Relaxed structures: P63/mmc Zn(0001) on R-3c FeBO3(0001)

6 cells of Zn(0001) on 2 of FeBO3(0001), with [1-100] along [11-20]; the film is strained by +1.4% and +1.4% in the plane and −3.2% along its normal. The learned potential PET-MAD placed the film on the substrate, for up to three pairs of terminations. DFT then relaxed up to 6 Å on each side of the interface, with the rest of the substrate held and the rest of the film rigid, and the same atoms of each slab alone.

The interface (B16Fe16O48Zn30), relaxed in r2SCAN+rVV10:
110
Lattice="-2.307 3.9958 0 -6.9208 -3.9958 0 0 0 44.8" pbc="T T F"
O -6.408 -2.88 7.103
O -1.471 -0.332 7.083
B -2.377 3.881 7.089
O -8.521 -1.221 7.155
Fe -7.072 -1.555 8.179
Fe -2.186 -1.196 8.459
O -5.548 1.364 9.081
B -4.644 -2.636 9.204
O -5.324 -1.423 9.207
O -7.568 0.161 9.423
O -3.098 0.2 9.364
B -2.323 1.338 9.486
O -0.964 1.27 9.517
O -2.969 2.539 9.56
Fe -4.679 -0.027 10.51
Fe -9.154 0.024 10.616
O -6.21 -2.509 11.74
O -3.705 -1.357 11.655
B -2.321 -1.339 11.734
O -6.221 -0.128 11.71
O -3.958 1.449 11.725
O -8.282 -1.318 11.775
B -6.909 -1.323 11.751
O -1.63 -0.144 11.754
Fe -4.614 -2.664 12.896
Fe -2.307 1.332 12.896
O -5.303 -1.194 14.095
O -7.849 0 14.095
B -4.614 0 14.095
O -3.235 0 14.095
B 0 0 14.095
O -5.303 1.194 14.095
O -0.689 1.194 14.095
O -2.996 2.802 14.095
Fe -6.921 -1.332 15.293
Fe -2.307 -1.332 15.293
O -5.993 -2.664 16.491
B -4.614 -2.664 16.491
O -3.925 -1.47 16.491
O -6.231 0.138 16.491
O -1.617 0.138 16.491
O -3.686 1.332 16.491
B -2.307 1.332 16.491
O -1.617 2.526 16.491
Fe -4.614 0 17.689
Fe 0 0 17.689
O -7.61 -2.526 18.887
B -6.921 -1.332 18.887
O -5.542 -1.332 18.887
B -2.307 -1.332 18.887
O -7.61 -0.138 18.887
O -2.996 -0.138 18.887
O -5.303 1.47 18.887
O -3.235 2.664 18.887
Fe -4.614 -2.664 20.086
Fe -2.307 1.332 20.086
O -6.235 -2.811 21.263
O -3.918 -1.186 21.301
O -5.977 0.019 21.289
B -4.597 0.009 21.299
O -1.38 0.015 21.309
B -0.01 0 21.275
O -3.897 1.192 21.347
O -1.636 2.803 21.291
Fe -6.929 -1.349 22.41
Fe -2.277 -1.29 22.514
B -4.595 -2.625 23.638
O -5.351 -1.491 23.612
O -7.529 0.144 23.632
O -0.926 1.365 23.71
O -5.548 1.465 23.742
B -2.296 1.369 23.822
O -3.004 2.549 23.834
O -2.953 0.166 23.922
Fe -4.69 -0.006 24.706
Fe -9.066 0.065 24.78
B -6.886 -1.316 26.027
O -6.382 -2.58 26.116
O -8.254 -1.156 26.076
O -6.013 -0.235 26.064
Zn -5.979 0.344 28.017
Zn -1.722 2.799 28.073
Zn -6.043 -2.622 28.27
Zn -3.852 -1.125 28.636
Zn -3.838 1.551 28.631
Zn -1.523 0.234 28.674
Zn -6.948 -1.001 30.175
Zn -6.888 -3.711 30.913
Zn -4.642 -2.413 30.937
Zn -2.292 -1.096 30.887
Zn -4.648 0.228 30.885
Zn -2.256 1.61 30.896
Zn -6.141 -2.417 33.151
Zn -8.448 -1.086 33.151
Zn -3.834 -1.086 33.151
Zn -6.141 0.246 33.151
Zn -1.527 0.246 33.151
Zn -3.834 1.578 33.151
Zn -6.909 -3.748 35.395
Zn -4.602 -2.416 35.395
Zn -6.909 -1.084 35.395
Zn -2.295 -1.084 35.395
Zn -4.602 0.248 35.395
Zn -2.295 1.58 35.395
Zn -6.138 -2.421 37.727
Zn -8.445 -1.089 37.727
Zn -3.831 -1.089 37.727
Zn -6.138 0.243 37.727
Zn -1.524 0.243 37.727
Zn -3.831 1.575 37.727

The strained slab of P63/mmc Zn(0001) alone (Zn30), relaxed in r2SCAN+rVV10:
30
Lattice="-2.307 3.9958 0 -6.9208 -3.9958 0 0 0 22.4" pbc="T T F"
Zn -6.124 -2.39 6.565
Zn -8.431 -1.059 6.565
Zn -3.817 -1.058 6.565
Zn -6.124 0.274 6.565
Zn -1.51 0.273 6.565
Zn -3.817 1.605 6.565
Zn -6.896 -3.717 8.923
Zn -4.589 -2.385 8.923
Zn -6.896 -1.053 8.923
Zn -2.282 -1.053 8.923
Zn -4.589 0.279 8.923
Zn -2.282 1.61 8.923
Zn -6.124 -2.39 11.199
Zn -8.431 -1.058 11.199
Zn -3.817 -1.058 11.199
Zn -6.124 0.274 11.199
Zn -1.51 0.274 11.199
Zn -3.817 1.605 11.199
Zn -6.892 -3.721 13.443
Zn -4.585 -2.389 13.443
Zn -6.892 -1.057 13.443
Zn -2.278 -1.057 13.443
Zn -4.585 0.275 13.443
Zn -2.278 1.607 13.443
Zn -6.121 -2.393 15.775
Zn -8.428 -1.062 15.775
Zn -3.814 -1.062 15.775
Zn -6.121 0.27 15.775
Zn -1.507 0.27 15.775
Zn -3.814 1.602 15.775
